Relaxed structures: Im-3m Mo(111) on Fm-3m Au(111)

3 cells of Mo(111) on 7 of Au(111), with [11-2] along [2-31]; the film is strained by −0.3% and −0.3% in the plane and +0.3% along its normal. The learned potential PET-MAD placed the film on the substrate, for up to three pairs of terminations. DFT then relaxed up to 6 Å on each side of the interface, with the rest of the substrate held and the rest of the film rigid, and the same atoms of each slab alone.

The interface (Au35Mo39), relaxed in r2SCAN+rVV10:
74
Lattice="-1.4537 7.5535 0 -5.8147 -5.0357 0 0 0 35.84" pbc="T T F"
Au -5.813 -3.36 6.798
Au -4.359 -0.842 6.798
Au -1.452 -0.842 6.798
Au -5.813 1.676 6.798
Au -2.906 1.676 6.798
Au -4.359 4.194 6.798
Au -1.452 4.194 6.798
Au -4.361 -2.522 9.226
Au -5.814 -0.004 9.226
Au -2.907 -0.004 9.226
Au -4.361 2.514 9.226
Au -1.454 2.514 9.226
Au -2.907 5.032 9.226
Au -1.453 7.55 9.226
Au -5.815 -1.679 11.597
Au -2.907 -1.679 11.597
Au -4.361 0.839 11.597
Au -1.454 0.839 11.597
Au -5.815 3.357 11.597
Au -2.907 3.357 11.597
Au -1.454 5.875 11.597
Au -5.702 -3.295 13.923
Au -1.609 -1.036 13.88
Au -4.385 -0.619 13.888
Au -5.857 1.695 13.998
Au -4.204 3.902 13.972
Au -1.406 4.158 14.111
Au -2.709 1.564 14.377
Au -3.983 -2.227 15.951
Au -0.342 -0.121 16.015
Au -5.59 0.235 16.539
Au -0.99 2.502 16.589
Au -2.823 4.611 16.579
Au -2.758 -0.111 17.366
Au -5.423 3.064 17.465
Mo -4.748 -1.832 18.526
Mo -2.995 2.436 18.496
Mo -1.682 6.371 18.525
Mo -5.057 0.66 19.247
Mo -0.721 1.407 19.229
Mo -3.692 4.844 19.249
Mo -2.672 -0.217 20.177
Mo -5.601 3.153 20.21
Mo -1.216 3.991 20.215
Mo -3.144 2.319 21.039
Mo -4.633 -1.882 21.067
Mo -1.706 6.489 21.069
Mo -5.089 0.641 21.994
Mo -0.742 1.457 21.988
Mo -3.662 4.832 21.992
Mo -2.678 -0.206 22.891
Mo -5.582 3.146 22.896
Mo -1.225 3.987 22.889
Mo -4.616 -1.887 23.793
Mo -3.162 2.309 23.793
Mo -1.709 6.506 23.793
Mo -5.099 0.63 24.748
Mo -0.738 1.469 24.748
Mo -3.646 4.826 24.748
Mo -2.676 -0.209 25.641
Mo -5.583 3.148 25.641
Mo -1.222 3.987 25.641
Mo -4.613 -1.89 26.539
Mo -3.16 2.306 26.539
Mo -1.706 6.503 26.539
Mo -5.097 0.628 27.536
Mo -0.736 1.467 27.536
Mo -3.644 4.825 27.536
Mo -2.674 -0.21 28.266
Mo -5.582 3.147 28.266
Mo -1.221 3.986 28.266
Mo -4.612 -1.891 28.985
Mo -3.158 2.305 28.985
Mo -1.705 6.502 28.985

The strained slab of Im-3m Mo(111) alone (Mo39), relaxed in r2SCAN+rVV10:
39
Lattice="-1.4537 7.5535 0 -5.8147 -5.0357 0 0 0 24" pbc="T T F"
Mo -4.613 -1.906 6.796
Mo -3.159 2.29 6.796
Mo -1.705 6.487 6.796
Mo -5.104 0.614 7.53
Mo -0.743 1.453 7.53
Mo -3.65 4.81 7.53
Mo -2.679 -0.226 8.26
Mo -5.587 3.131 8.26
Mo -1.226 3.97 8.26
Mo -4.622 -1.903 9.257
Mo -3.168 2.293 9.257
Mo -1.714 6.49 9.257
Mo -5.104 0.614 10.149
Mo -0.743 1.454 10.149
Mo -3.651 4.811 10.149
Mo -2.685 -0.224 11.073
Mo -5.592 3.133 11.073
Mo -1.231 3.972 11.073
Mo -4.621 -1.903 11.99
Mo -3.167 2.293 11.99
Mo -1.714 6.49 11.99
Mo -5.104 0.613 12.946
Mo -0.743 1.453 12.946
Mo -3.651 4.81 12.946
Mo -2.681 -0.225 13.838
Mo -5.588 3.132 13.838
Mo -1.227 3.971 13.838
Mo -4.619 -1.906 14.736
Mo -3.165 2.29 14.736
Mo -1.711 6.487 14.736
Mo -5.102 0.612 15.733
Mo -0.741 1.451 15.733
Mo -3.649 4.808 15.733
Mo -2.679 -0.226 16.463
Mo -5.587 3.131 16.463
Mo -1.226 3.97 16.463
Mo -4.617 -1.907 17.182
Mo -3.163 2.289 17.182
Mo -1.71 6.485 17.182
